Relaxed structures from a DFT study of an adlayer of CH2CHCH2 on Mo(111)

They can include metastable forms and reference structures, such as a clean host or a free molecule. Learned potentials proposed many of the starting structures, and made any amorphous part.

A slab (C15H25Mo84), relaxed in rev-vdW-DF2 with the first 42 atoms held:
124
Lattice="11.7814 0 0 -5.8907 10.203 0 0 0 27.5" pbc="T T F"
Mo 9.257 0.486 6
Mo 1.683 1.943 6
Mo 5.891 3.401 6
Mo -1.683 4.859 6
Mo 2.525 6.316 6
Mo 6.732 7.774 6
Mo -0.841 9.231 6
Mo 6.732 0.972 6.909
Mo -0.841 2.429 6.909
Mo 3.366 3.887 6.909
Mo 7.574 5.344 6.909
Mo 0 6.802 6.909
Mo 4.208 8.26 6.909
Mo -3.366 9.717 6.909
Mo 0 0 7.818
Mo 4.208 1.458 7.818
Mo 8.415 2.915 7.818
Mo 0.842 4.373 7.818
Mo 5.049 5.83 7.818
Mo -2.525 7.288 7.818
Mo 1.683 8.745 7.818
Mo 9.257 0.486 8.727
Mo 1.683 1.943 8.727
Mo 5.891 3.401 8.727
Mo -1.683 4.859 8.727
Mo 2.525 6.316 8.727
Mo 6.732 7.774 8.727
Mo -0.841 9.231 8.727
Mo 6.732 0.972 9.636
Mo -0.841 2.429 9.636
Mo 3.366 3.887 9.636
Mo 7.574 5.344 9.636
Mo 0 6.802 9.636
Mo 4.208 8.26 9.636
Mo -3.366 9.717 9.636
Mo 0 0 10.545
Mo 4.208 1.458 10.545
Mo 8.415 2.915 10.545
Mo 0.842 4.373 10.545
Mo 5.049 5.83 10.545
Mo -2.525 7.288 10.545
Mo 1.683 8.745 10.545
Mo 9.259 0.483 11.48
Mo 1.679 1.937 11.463
Mo 5.897 3.402 11.468
Mo -1.679 4.859 11.469
Mo 2.506 6.315 11.467
Mo 6.727 7.783 11.46
Mo -0.832 9.224 11.47
Mo 6.73 0.974 12.342
Mo 7.581 5.334 12.332
Mo -0.015 6.808 12.346
Mo 4.197 8.251 12.339
Mo -0.851 2.441 12.37
Mo 3.36 3.881 12.378
Mo -3.361 9.708 12.373
Mo -0.01 0.017 13.313
Mo 4.216 1.451 13.265
Mo 8.422 2.905 13.307
Mo 0.819 4.358 13.297
Mo 5.051 5.837 13.264
Mo -2.525 7.269 13.287
Mo 1.676 8.737 13.327
Mo 2.494 6.297 14.134
Mo 6.733 7.745 14.143
Mo 9.251 0.493 14.17
Mo 1.688 1.94 14.186
Mo 5.874 3.406 14.162
Mo -1.696 4.876 14.206
Mo -0.864 9.246 14.168
Mo 3.376 3.878 15.043
Mo -3.382 9.668 15.049
Mo 6.699 0.96 15.116
Mo 7.561 5.342 15.081
Mo -0.057 6.787 15.108
Mo 4.222 8.253 15.086
Mo -0.787 2.421 15.197
Mo 0.897 4.443 15.841
Mo 1.646 8.765 15.838
Mo 5.894 10.11 15.806
Mo 4.17 1.423 15.851
Mo 8.431 2.968 15.863
Mo 4.941 5.836 15.884
Mo -2.6 7.369 15.99
C 7.363 6.155 17.119
C 7.275 0.665 17.268
C -0.454 1.622 17.327
C 0.297 6.218 17.334
H 6.4 6.663 17.343
C -0.481 7.488 17.299
C 3.753 7.58 17.25
C 4.616 8.785 17.346
H 2.649 7.804 17.404
H 0.107 8.44 17.351
H 8.217 1.182 17.54
C 6.077 1.475 17.521
H 0.331 0.864 17.642
H 2.16 2.463 17.619
C 0.065 2.963 17.584
C 7.386 4.771 17.559
H -3.652 6.821 17.631
H 6.267 2.541 17.652
C 1.457 3.299 17.703
H 1.297 6.334 17.779
H 4.087 9.629 17.811
H 1.394 9.894 17.824
C 4.786 1.036 17.942
H 10.398 1.422 17.88
C 8.534 3.983 17.871
H 6.405 4.378 17.86
H -2.295 4.521 17.873
H -0.283 5.47 17.893
C 4.09 6.284 17.86
H 5.566 8.574 17.878
C -1.74 7.603 18.013
H -0.638 3.614 18.106
H 3.235 5.637 18.077
H -1.231 10.19 18.215
H -2.033 8.591 18.382
H 4.202 1.741 18.549
H 1.717 4.03 18.478
H 8.423 3.222 18.655
H 4.809 6.316 18.69
H -1.941 6.81 18.744

A slab (C15H25Mo84), relaxed in rev-vdW-DF2 with the first 42 atoms held:
124
Lattice="11.7814 0 0 -5.8907 10.203 0 0 0 27.5" pbc="T T F"
Mo 9.257 0.486 6
Mo 1.683 1.943 6
Mo 5.891 3.401 6
Mo -1.683 4.859 6
Mo 2.525 6.316 6
Mo 6.732 7.774 6
Mo -0.841 9.231 6
Mo 6.732 0.972 6.909
Mo -0.841 2.429 6.909
Mo 3.366 3.887 6.909
Mo 7.574 5.344 6.909
Mo 0 6.802 6.909
Mo 4.208 8.26 6.909
Mo -3.366 9.717 6.909
Mo 0 0 7.818
Mo 4.208 1.458 7.818
Mo 8.415 2.915 7.818
Mo 0.842 4.373 7.818
Mo 5.049 5.83 7.818
Mo -2.525 7.288 7.818
Mo 1.683 8.745 7.818
Mo 9.257 0.486 8.727
Mo 1.683 1.943 8.727
Mo 5.891 3.401 8.727
Mo -1.683 4.859 8.727
Mo 2.525 6.316 8.727
Mo 6.732 7.774 8.727
Mo -0.841 9.231 8.727
Mo 6.732 0.972 9.636
Mo -0.841 2.429 9.636
Mo 3.366 3.887 9.636
Mo 7.574 5.344 9.636
Mo 0 6.802 9.636
Mo 4.208 8.26 9.636
Mo -3.366 9.717 9.636
Mo 0 0 10.545
Mo 4.208 1.458 10.545
Mo 8.415 2.915 10.545
Mo 0.842 4.373 10.545
Mo 5.049 5.83 10.545
Mo -2.525 7.288 10.545
Mo 1.683 8.745 10.545
Mo 9.271 0.479 11.461
Mo 1.671 1.937 11.473
Mo 5.889 3.395 11.458
Mo -1.688 4.874 11.466
Mo 2.533 6.313 11.464
Mo 6.734 7.78 11.474
Mo -0.848 9.222 11.467
Mo 7.566 5.338 12.339
Mo 6.733 0.956 12.354
Mo -0.841 2.435 12.354
Mo 3.356 3.885 12.378
Mo 0.004 6.796 12.358
Mo 4.205 8.247 12.354
Mo -3.384 9.699 12.39
Mo 11.769 0.002 13.323
Mo 4.189 1.444 13.265
Mo 8.436 2.919 13.263
Mo 0.818 4.392 13.281
Mo 5.067 5.822 13.28
Mo -2.518 7.286 13.319
Mo 1.701 8.723 13.274
Mo 5.88 3.389 14.126
Mo 9.261 0.49 14.167
Mo 1.666 1.96 14.213
Mo -1.684 4.846 14.164
Mo 2.532 6.31 14.158
Mo 6.687 7.732 14.206
Mo -0.837 9.214 14.186
Mo 6.713 0.973 14.999
Mo 3.393 3.906 15.049
Mo 7.597 5.315 15.094
Mo 4.254 8.209 15.131
Mo -3.397 9.698 15.08
Mo -0.819 2.43 15.158
Mo 0 6.856 15.188
Mo 4.175 1.423 15.83
Mo 0.907 4.39 15.844
Mo -2.579 7.201 15.796
Mo 1.641 8.877 15.843
Mo 5.772 10.189 15.816
Mo 8.274 2.82 15.863
Mo 5.01 5.694 15.963
C 7.194 4.55 17.25
C 7.97 5.827 17.345
H 2.999 7.492 17.3
C 3.322 0.002 17.442
C -0.73 1.786 17.367
H 6.078 4.617 17.403
C -0.792 6.992 17.361
C 4.092 7.433 17.368
C 4.797 8.745 17.385
C -0.51 3.243 17.484
H -3.44 9.514 17.458
H -1.424 3.831 17.604
C 0.589 7.468 17.554
H 10.084 1.47 17.789
H 2.011 1.655 17.837
H 7.392 6.649 17.8
H 1.297 6.686 17.848
H -1.526 7.737 17.751
H -1.648 9.729 17.791
H 0.084 1.201 17.853
C 3.051 1.336 17.874
C 7.684 3.317 17.881
H -2.895 5.642 17.924
H -0.971 6.033 17.86
H 5.798 8.636 17.851
C 0.956 8.814 17.927
H 4.203 9.5 17.926
C 4.043 2.304 18.032
C 0.686 3.9 17.961
C 4.526 6.24 18.044
H 5.075 1.994 18.242
H 0.167 9.531 18.163
H 6.93 2.636 18.284
H 3.788 3.324 18.316
H 1.502 3.3 18.369
H 3.736 5.582 18.426
H 0.532 4.83 18.519
H 8.548 3.434 18.552
H 1.844 8.923 18.563
H 5.402 6.312 18.699

A slab (C18H30Mo84), relaxed in rev-vdW-DF2 with the first 42 atoms held:
132
Lattice="11.7814 0 0 -5.8907 10.203 0 0 0 27.5" pbc="T T F"
Mo 9.257 0.486 6
Mo 1.683 1.943 6
Mo 5.891 3.401 6
Mo -1.683 4.859 6
Mo 2.525 6.316 6
Mo 6.732 7.774 6
Mo -0.841 9.231 6
Mo 6.732 0.972 6.909
Mo -0.841 2.429 6.909
Mo 3.366 3.887 6.909
Mo 7.574 5.344 6.909
Mo 0 6.802 6.909
Mo 4.208 8.26 6.909
Mo -3.366 9.717 6.909
Mo 0 0 7.818
Mo 4.208 1.458 7.818
Mo 8.415 2.915 7.818
Mo 0.842 4.373 7.818
Mo 5.049 5.83 7.818
Mo -2.525 7.288 7.818
Mo 1.683 8.745 7.818
Mo 9.257 0.486 8.727
Mo 1.683 1.943 8.727
Mo 5.891 3.401 8.727
Mo -1.683 4.859 8.727
Mo 2.525 6.316 8.727
Mo 6.732 7.774 8.727
Mo -0.841 9.231 8.727
Mo 6.732 0.972 9.636
Mo -0.841 2.429 9.636
Mo 3.366 3.887 9.636
Mo 7.574 5.344 9.636
Mo 0 6.802 9.636
Mo 4.208 8.26 9.636
Mo -3.366 9.717 9.636
Mo 0 0 10.545
Mo 4.208 1.458 10.545
Mo 8.415 2.915 10.545
Mo 0.842 4.373 10.545
Mo 5.049 5.83 10.545
Mo -2.525 7.288 10.545
Mo 1.683 8.745 10.545
Mo 9.257 0.486 11.475
Mo 1.689 1.935 11.454
Mo 5.886 3.399 11.475
Mo -1.689 4.85 11.466
Mo 2.516 6.326 11.462
Mo 6.733 7.764 11.472
Mo -0.837 9.235 11.474
Mo 3.37 3.889 12.32
Mo 7.575 5.334 12.343
Mo -3.358 9.693 12.337
Mo 6.731 0.969 12.389
Mo -0.854 2.43 12.367
Mo -0.015 6.795 12.35
Mo 4.204 8.245 12.373
Mo 4.217 1.445 13.325
Mo 8.401 2.911 13.319
Mo 0.837 4.37 13.275
Mo 5.04 5.833 13.293
Mo -2.518 7.257 13.308
Mo 1.67 8.76 13.294
Mo -5.872 10.188 13.282
Mo 1.655 1.948 14.085
Mo -1.669 4.848 14.142
Mo 9.251 0.499 14.181
Mo 5.909 3.399 14.171
Mo 2.491 6.29 14.162
Mo 6.738 7.753 14.175
Mo -0.861 9.197 14.192
Mo 3.365 3.887 15.026
Mo -0.809 2.45 15.093
Mo 7.565 5.351 15.125
Mo 0.026 6.752 15.122
Mo 4.21 8.295 15.087
Mo -3.361 9.664 15.066
Mo 6.704 0.997 15.274
Mo 4.096 1.484 15.812
Mo 4.999 5.859 15.85
Mo 1.588 8.735 15.762
Mo 0.047 0.077 15.878
Mo 8.48 2.997 15.931
Mo 0.842 4.28 15.983
Mo -2.478 7.245 15.99
C 2.391 0.179 17.143
C 2.889 3.428 17.114
H 3.715 8.726 17.205
C 7.203 1.475 17.311
H 9.624 1.457 17.276
C 8.21 5.457 17.27
C 6.75 5.601 17.313
C 0.602 7.341 17.328
H 1.475 0.743 17.431
C 5.765 1.777 17.392
C -0.095 6.033 17.378
H 2.78 6.297 17.419
C 4.796 8.942 17.405
C 7.483 0.041 17.492
C 10.684 1.322 17.523
H 3.191 2.438 17.527
H 5.6 2.845 17.524
H 1.822 3.48 17.523
H -1.195 6.107 17.467
C -3.468 8.975 17.527
C 3.806 4.428 17.649
H 3.232 0.704 17.662
C 3.695 5.822 17.743
H -3.058 6.394 17.658
H 6.429 6.601 17.658
H 7.878 2.202 17.82
C 8.784 4.211 17.794
H 1.576 7.296 17.841
H 0.003 8.112 17.806
H -4.42 8.51 17.8
H 2.616 10.056 17.834
H -1.917 4.238 17.935
H 6.294 4.793 17.901
H 5.258 8.101 17.927
H -1.408 9.043 17.937
C 11.073 0.006 17.96
C -2.264 8.36 17.963
H -0.689 2.135 18.127
C 0.435 4.891 18.081
H 5.287 1.172 18.189
H 4.64 4.004 18.211
H 0.876 9.8 18.204
H 4.252 6.321 18.543
H -0.276 4.227 18.581
H 8.285 3.846 18.708
H 1.332 5.067 18.684
H -5.836 10.161 18.745
H -2.291 7.711 18.847

A slab (C18H30Mo84), relaxed in rev-vdW-DF2 with the first 42 atoms held:
132
Lattice="11.7814 0 0 -5.8907 10.203 0 0 0 27.5" pbc="T T F"
Mo 9.257 0.486 6
Mo 1.683 1.943 6
Mo 5.891 3.401 6
Mo -1.683 4.859 6
Mo 2.525 6.316 6
Mo 6.732 7.774 6
Mo -0.841 9.231 6
Mo 6.732 0.972 6.909
Mo -0.841 2.429 6.909
Mo 3.366 3.887 6.909
Mo 7.574 5.344 6.909
Mo 0 6.802 6.909
Mo 4.208 8.26 6.909
Mo -3.366 9.717 6.909
Mo 0 0 7.818
Mo 4.208 1.458 7.818
Mo 8.415 2.915 7.818
Mo 0.842 4.373 7.818
Mo 5.049 5.83 7.818
Mo -2.525 7.288 7.818
Mo 1.683 8.745 7.818
Mo 9.257 0.486 8.727
Mo 1.683 1.943 8.727
Mo 5.891 3.401 8.727
Mo -1.683 4.859 8.727
Mo 2.525 6.316 8.727
Mo 6.732 7.774 8.727
Mo -0.841 9.231 8.727
Mo 6.732 0.972 9.636
Mo -0.841 2.429 9.636
Mo 3.366 3.887 9.636
Mo 7.574 5.344 9.636
Mo 0 6.802 9.636
Mo 4.208 8.26 9.636
Mo -3.366 9.717 9.636
Mo 0 0 10.545
Mo 4.208 1.458 10.545
Mo 8.415 2.915 10.545
Mo 0.842 4.373 10.545
Mo 5.049 5.83 10.545
Mo -2.525 7.288 10.545
Mo 1.683 8.745 10.545
Mo 9.245 0.48 11.478
Mo 1.677 1.937 11.455
Mo 5.895 3.4 11.471
Mo -1.695 4.856 11.474
Mo 2.522 6.322 11.457
Mo 6.732 7.779 11.467
Mo -0.838 9.223 11.475
Mo -0.856 2.419 12.334
Mo -0.009 6.798 12.347
Mo 4.215 8.273 12.338
Mo -3.367 9.703 12.325
Mo 6.739 0.983 12.373
Mo 3.378 3.877 12.352
Mo 7.576 5.354 12.357
Mo 4.214 1.441 13.287
Mo 8.388 2.916 13.318
Mo 0.825 4.36 13.271
Mo 5.049 5.847 13.271
Mo -2.544 7.275 13.313
Mo 1.673 8.724 13.314
Mo 5.885 10.201 13.309
Mo 1.677 1.929 14.099
Mo 2.525 6.3 14.105
Mo 9.257 0.474 14.203
Mo 5.89 3.416 14.181
Mo -1.681 4.864 14.183
Mo 6.708 7.785 14.171
Mo -0.852 9.23 14.177
Mo 3.338 3.842 15.032
Mo -0.855 2.416 15.06
Mo -0.019 6.722 15.116
Mo 4.202 8.32 15.083
Mo -3.392 9.703 15.057
Mo 6.696 0.913 15.153
Mo 7.531 5.36 15.159
Mo 4.928 5.803 15.811
Mo 1.706 8.759 15.793
Mo 4.102 1.538 15.948
Mo 8.422 2.913 15.909
Mo 0.985 4.287 15.939
Mo -2.484 7.262 15.916
Mo 0.08 0.084 16.058
C 2.354 0.186 17.094
C -0.115 2.313 17.089
C 3.654 7.926 17.213
C 7.876 4.793 17.305
C 0.755 6.265 17.299
H 1.517 7.065 17.291
C 6.769 0.07 17.37
H 2.806 1.173 17.443
C 6.058 1.384 17.397
H 6.725 2.261 17.446
C -0.644 6.754 17.378
H 5.802 7.687 17.352
C 5.02 8.442 17.42
C -2.732 9.221 17.443
C -1.416 2.86 17.48
H 0.768 2.923 17.46
H 3.554 6.849 17.47
H 0.032 1.335 17.646
C 6.629 5.471 17.625
H -1.667 9.406 17.586
H 1.391 0.194 17.662
H 9.34 0.999 17.655
H 7.833 3.747 17.699
H 5.264 3.82 17.661
C 9.234 2.067 17.83
H -1.406 3.903 17.816
C 5.352 4.887 17.805
H -3.042 5.279 17.78
H 0.22 9.485 17.778
H -1.269 5.99 17.866
H -0.686 7.694 17.947
C -3.239 7.989 17.924
H 2.932 8.475 17.853
H 7.684 0.128 17.978
C 1.225 5.078 17.983
H -4.319 7.972 18.039
C 4.811 1.593 18.082
H 6.769 6.44 18.088
C 5.347 9.586 18.201
H 2.277 5.072 18.288
H 4.645 2.554 18.573
H 4.693 5.326 18.563
H 4.44 0.763 18.688
H 8.659 2.343 18.722
H 0.553 4.645 18.735
H -2.69 7.475 18.719
H 4.518 10.123 18.665
H 6.201 9.486 18.879

A slab (C18H30Mo84), relaxed in rev-vdW-DF2 with the first 42 atoms held:
132
Lattice="11.7814 0 0 -5.8907 10.203 0 0 0 27.5" pbc="T T F"
Mo 9.257 0.486 6
Mo 1.683 1.943 6
Mo 5.891 3.401 6
Mo -1.683 4.859 6
Mo 2.525 6.316 6
Mo 6.732 7.774 6
Mo -0.841 9.231 6
Mo 6.732 0.972 6.909
Mo -0.841 2.429 6.909
Mo 3.366 3.887 6.909
Mo 7.574 5.344 6.909
Mo 0 6.802 6.909
Mo 4.208 8.26 6.909
Mo -3.366 9.717 6.909
Mo 0 0 7.818
Mo 4.208 1.458 7.818
Mo 8.415 2.915 7.818
Mo 0.842 4.373 7.818
Mo 5.049 5.83 7.818
Mo -2.525 7.288 7.818
Mo 1.683 8.745 7.818
Mo 9.257 0.486 8.727
Mo 1.683 1.943 8.727
Mo 5.891 3.401 8.727
Mo -1.683 4.859 8.727
Mo 2.525 6.316 8.727
Mo 6.732 7.774 8.727
Mo -0.841 9.231 8.727
Mo 6.732 0.972 9.636
Mo -0.841 2.429 9.636
Mo 3.366 3.887 9.636
Mo 7.574 5.344 9.636
Mo 0 6.802 9.636
Mo 4.208 8.26 9.636
Mo -3.366 9.717 9.636
Mo 0 0 10.545
Mo 4.208 1.458 10.545
Mo 8.415 2.915 10.545
Mo 0.842 4.373 10.545
Mo 5.049 5.83 10.545
Mo -2.525 7.288 10.545
Mo 1.683 8.745 10.545
Mo 9.255 0.477 11.468
Mo 1.687 1.935 11.459
Mo 5.891 3.406 11.464
Mo -1.695 4.854 11.463
Mo 2.522 6.317 11.459
Mo 6.741 7.773 11.473
Mo -0.845 9.229 11.472
Mo 3.37 3.882 12.323
Mo -0.016 6.788 12.346
Mo 6.72 0.969 12.355
Mo -0.836 2.424 12.355
Mo 7.566 5.343 12.392
Mo 4.21 8.229 12.363
Mo -3.373 9.716 12.39
Mo 4.208 1.457 13.32
Mo 8.402 2.914 13.301
Mo 0.836 4.367 13.27
Mo 5.054 5.825 13.307
Mo -2.538 7.284 13.31
Mo 1.671 8.731 13.29
Mo -5.867 10.182 13.308
Mo 9.241 0.449 14.131
Mo 1.679 1.951 14.147
Mo 5.903 3.413 14.141
Mo -1.686 4.833 14.137
Mo 2.468 6.28 14.158
Mo 6.72 7.754 14.188
Mo -0.859 9.255 14.162
Mo 3.36 3.895 15.034
Mo -0.786 2.432 15.052
Mo 0.024 6.739 15.109
Mo 4.199 8.268 15.084
Mo 6.744 0.958 15.15
Mo 7.562 5.309 15.331
Mo -3.378 9.75 15.286
Mo 8.429 2.894 15.791
Mo -2.551 7.295 15.758
Mo 1.543 8.696 15.769
Mo -0.027 0.07 15.927
Mo 4.238 1.627 15.9
Mo 5.005 5.883 15.852
Mo 0.823 4.274 15.985
H 9.29 1.383 16.92
C 2.875 3.511 17.147
H 3.466 8.791 17.065
C 10.352 1.429 17.25
C 3.088 0.121 17.273
C 6.991 1.58 17.289
H -1.301 6.052 17.331
H 2.72 6.344 17.266
C 7.022 0.106 17.361
H 5.783 3.283 17.448
C 8.104 5.875 17.367
C -0.202 5.989 17.353
C 6.634 6.095 17.438
C 0.51 7.295 17.378
C -2.506 8.887 17.374
C 4.531 9.056 17.355
C 1.66 0.357 17.528
H 1.801 3.569 17.545
C 8.427 4.427 17.487
H -1.441 8.699 17.533
C 5.685 2.201 17.559
H 3.156 2.513 17.557
H 6.392 7.16 17.58
H 3.871 0.782 17.745
H -2.293 4.259 17.719
C 3.737 4.526 17.738
C 3.599 5.907 17.723
H 1.391 1.396 17.76
H 7.85 2.053 17.81
H 2.062 9.937 17.831
C 10.708 0.164 17.861
H -1.175 2.274 17.896
H 1.459 7.196 17.924
H -0.081 8.042 17.916
H 0.252 9.92 17.892
H -3.068 6.546 17.993
H 4.934 8.269 17.997
C 0.268 4.827 18.066
H 7.779 3.959 18.25
H 6.187 5.461 18.227
H -3.134 8.423 18.155
H -4.585 9.861 18.302
H 4.553 4.143 18.353
H -0.497 4.152 18.465
H 4.123 6.484 18.489
H 5.294 1.955 18.572
H 11.277 0.217 18.793
H 1.101 4.981 18.76

A slab (C18H30Mo84), relaxed in rev-vdW-DF2 with the first 42 atoms held:
132
Lattice="11.7814 0 0 -5.8907 10.203 0 0 0 27.5" pbc="T T F"
Mo 9.257 0.486 6
Mo 1.683 1.943 6
Mo 5.891 3.401 6
Mo -1.683 4.859 6
Mo 2.525 6.316 6
Mo 6.732 7.774 6
Mo -0.841 9.231 6
Mo 6.732 0.972 6.909
Mo -0.841 2.429 6.909
Mo 3.366 3.887 6.909
Mo 7.574 5.344 6.909
Mo 0 6.802 6.909
Mo 4.208 8.26 6.909
Mo -3.366 9.717 6.909
Mo 0 0 7.818
Mo 4.208 1.458 7.818
Mo 8.415 2.915 7.818
Mo 0.842 4.373 7.818
Mo 5.049 5.83 7.818
Mo -2.525 7.288 7.818
Mo 1.683 8.745 7.818
Mo 9.257 0.486 8.727
Mo 1.683 1.943 8.727
Mo 5.891 3.401 8.727
Mo -1.683 4.859 8.727
Mo 2.525 6.316 8.727
Mo 6.732 7.774 8.727
Mo -0.841 9.231 8.727
Mo 6.732 0.972 9.636
Mo -0.841 2.429 9.636
Mo 3.366 3.887 9.636
Mo 7.574 5.344 9.636
Mo 0 6.802 9.636
Mo 4.208 8.26 9.636
Mo -3.366 9.717 9.636
Mo 0 0 10.545
Mo 4.208 1.458 10.545
Mo 8.415 2.915 10.545
Mo 0.842 4.373 10.545
Mo 5.049 5.83 10.545
Mo -2.525 7.288 10.545
Mo 1.683 8.745 10.545
Mo 9.261 0.481 11.472
Mo 1.681 1.94 11.454
Mo 5.883 3.397 11.47
Mo -1.679 4.855 11.472
Mo 2.516 6.33 11.472
Mo 6.739 7.767 11.47
Mo -0.839 9.23 11.476
Mo 6.735 0.959 12.349
Mo 3.364 3.904 12.325
Mo 7.583 5.332 12.332
Mo -3.352 9.697 12.332
Mo -0.85 2.427 12.369
Mo -0.007 6.799 12.362
Mo 4.198 8.242 12.369
Mo 4.183 1.457 13.303
Mo 8.403 2.893 13.289
Mo 0.841 4.388 13.288
Mo 5.057 5.841 13.296
Mo -2.505 7.25 13.318
Mo 1.682 8.759 13.308
Mo 5.904 10.175 13.285
Mo 1.657 1.96 14.087
Mo 5.895 3.404 14.146
Mo 6.75 7.757 14.135
Mo 9.26 0.472 14.165
Mo -1.692 4.826 14.174
Mo 2.5 6.327 14.211
Mo -0.833 9.199 14.21
Mo 3.391 3.913 15.048
Mo 6.624 0.973 15.106
Mo -0.798 2.433 15.086
Mo 7.594 5.291 15.094
Mo 0.052 6.787 15.139
Mo 4.195 8.31 15.136
Mo -3.353 9.665 15.054
Mo 4.109 1.463 15.802
Mo 0.09 0.063 15.875
Mo 8.466 2.864 15.877
Mo 5.038 5.902 15.857
Mo 0.859 4.258 15.971
Mo -2.545 7.218 15.973
Mo 1.625 8.784 15.963
C 2.949 3.416 17.127
C 2.419 0.153 17.151
C 7.383 5.866 17.201
H 3.828 8.641 17.206
C 7.282 0.761 17.307
C 5.859 1.18 17.334
C -0.212 5.955 17.293
C 0.565 7.219 17.338
H 1.505 0.727 17.428
H 9.709 1.323 17.358
H -1.327 6.07 17.36
C 4.929 8.838 17.38
H 7.992 1.605 17.486
H 3.209 2.409 17.526
C 4.007 4.349 17.518
C 7.515 4.448 17.52
H 6.415 6.303 17.545
C -3.473 8.948 17.535
C 10.756 1.191 17.626
H 1.939 3.59 17.605
H 3.244 0.677 17.686
H 6.585 3.926 17.744
H -3.617 6.467 17.72
H 5.746 2.171 17.8
C 3.956 5.732 17.839
H 2.998 6.244 17.773
H 1.531 7.055 17.838
H -4.442 8.507 17.774
H 5.284 0.424 17.891
H 4.897 3.828 17.879
C 8.718 3.805 17.915
H 0.017 7.998 17.864
H 5.403 7.979 17.86
H -2.182 4.441 17.977
C 0.265 4.789 18.017
C -2.314 8.271 17.98
H -1.414 8.886 18.018
C 1.84 9.749 17.968
C 5.292 10.081 17.997
H -0.621 2.007 18.226
H -0.48 4.085 18.395
H 2.855 9.798 18.367
H 8.657 3.044 18.701
H 1.063 4.982 18.744
H 4.601 6.071 18.659
H 1.146 9.339 18.712
H -2.399 7.558 18.808
H -5.702 10.017 18.756

A slab (C21H35Mo84), relaxed in rev-vdW-DF2 with the first 42 atoms held:
140
Lattice="11.7814 0 0 -5.8907 10.203 0 0 0 27.5" pbc="T T F"
Mo 9.257 0.486 6
Mo 1.683 1.943 6
Mo 5.891 3.401 6
Mo -1.683 4.859 6
Mo 2.525 6.316 6
Mo 6.732 7.774 6
Mo -0.841 9.231 6
Mo 6.732 0.972 6.909
Mo -0.841 2.429 6.909
Mo 3.366 3.887 6.909
Mo 7.574 5.344 6.909
Mo 0 6.802 6.909
Mo 4.208 8.26 6.909
Mo -3.366 9.717 6.909
Mo 0 0 7.818
Mo 4.208 1.458 7.818
Mo 8.415 2.915 7.818
Mo 0.842 4.373 7.818
Mo 5.049 5.83 7.818
Mo -2.525 7.288 7.818
Mo 1.683 8.745 7.818
Mo 9.257 0.486 8.727
Mo 1.683 1.943 8.727
Mo 5.891 3.401 8.727
Mo -1.683 4.859 8.727
Mo 2.525 6.316 8.727
Mo 6.732 7.774 8.727
Mo -0.841 9.231 8.727
Mo 6.732 0.972 9.636
Mo -0.841 2.429 9.636
Mo 3.366 3.887 9.636
Mo 7.574 5.344 9.636
Mo 0 6.802 9.636
Mo 4.208 8.26 9.636
Mo -3.366 9.717 9.636
Mo 0 0 10.545
Mo 4.208 1.458 10.545
Mo 8.415 2.915 10.545
Mo 0.842 4.373 10.545
Mo 5.049 5.83 10.545
Mo -2.525 7.288 10.545
Mo 1.683 8.745 10.545
Mo 9.261 0.476 11.461
Mo 1.681 1.926 11.464
Mo 5.884 3.403 11.47
Mo -1.693 4.868 11.463
Mo 2.532 6.321 11.469
Mo 6.738 7.767 11.483
Mo -0.839 9.229 11.467
Mo 6.723 0.976 12.344
Mo -0.838 2.429 12.328
Mo 3.37 3.874 12.333
Mo -0.009 6.796 12.342
Mo -3.368 9.696 12.349
Mo 7.552 5.343 12.362
Mo 4.221 8.236 12.355
Mo 4.198 1.441 13.306
Mo 8.403 2.93 13.27
Mo 0.845 4.373 13.261
Mo 5.061 5.802 13.334
Mo -2.511 7.279 13.325
Mo 1.699 8.755 13.31
Mo 5.894 10.171 13.328
Mo 9.251 0.499 14.11
Mo 1.684 1.944 14.137
Mo 5.872 3.387 14.18
Mo -1.713 4.841 14.157
Mo 2.548 6.294 14.152
Mo 6.733 7.733 14.222
Mo -0.871 9.236 14.171
Mo -0.807 2.434 15.031
Mo 6.747 1.009 15.062
Mo 3.358 3.825 15.094
Mo 0.05 6.843 15.085
Mo 4.211 8.228 15.121
Mo -3.377 9.677 15.086
Mo 7.625 5.341 15.171
Mo 0.785 4.397 15.843
Mo 1.603 8.818 15.812
Mo 11.697 0.106 15.856
Mo 8.383 2.815 15.906
Mo 4.127 1.427 15.958
Mo 5.011 5.788 15.985
Mo -2.51 7.214 15.999
H 6.266 1.223 17.004
H -1.336 2.752 16.957
C 2.22 0.096 17.147
C 10.578 1.636 17.237
C 3.179 4.529 17.169
C -0.311 6.12 17.207
C 4.22 8.946 17.219
C 6.468 0.108 17.255
H 9.564 1.187 17.292
C 7.326 4.44 17.328
C 0.657 7.229 17.328
H -0.424 9.847 17.309
H 6.222 4.576 17.403
H 2.253 5.08 17.427
C 8.159 5.659 17.42
H 1.238 0.558 17.463
H -1.346 6.481 17.453
C -3.578 8.886 17.505
H 3.298 9.491 17.499
C 3.164 3.136 17.58
C 4.162 7.546 17.588
H 2.967 0.695 17.705
H 4.002 5.072 17.688
H -4.542 8.405 17.651
H 5.08 9.464 17.722
H 2.178 2.713 17.8
C -0.091 4.793 17.81
H 1.59 6.873 17.78
H 3.171 7.174 17.84
C 7.791 3.217 17.947
H -2.682 5.362 17.9
H 0.243 8.04 17.931
C 4.318 2.427 17.998
H 7.654 6.421 18.013
C 5.256 6.768 18.036
H 5.232 3.018 18.076
H -1.02 4.271 18.064
C -2.44 8.254 18.053
H 6.19 7.306 18.168
H -1.56 8.882 18.197
H 7.036 2.538 18.343
C 7.123 0.141 18.579
H 8.069 0.688 18.628
C -0.579 1.699 18.575
H 0.302 2.347 18.648
H 8.664 3.3 18.61
H 0.614 4.772 18.654
H 4.223 1.664 18.78
H 5.073 6.053 18.848
H -2.585 7.514 18.846
H 9.956 0.369 19.7
C 10.824 1.032 19.682
C 0.8 9.769 19.719
H -0.151 9.238 19.791
H -0.389 1.123 20.608
H 1.4 9.82 20.629
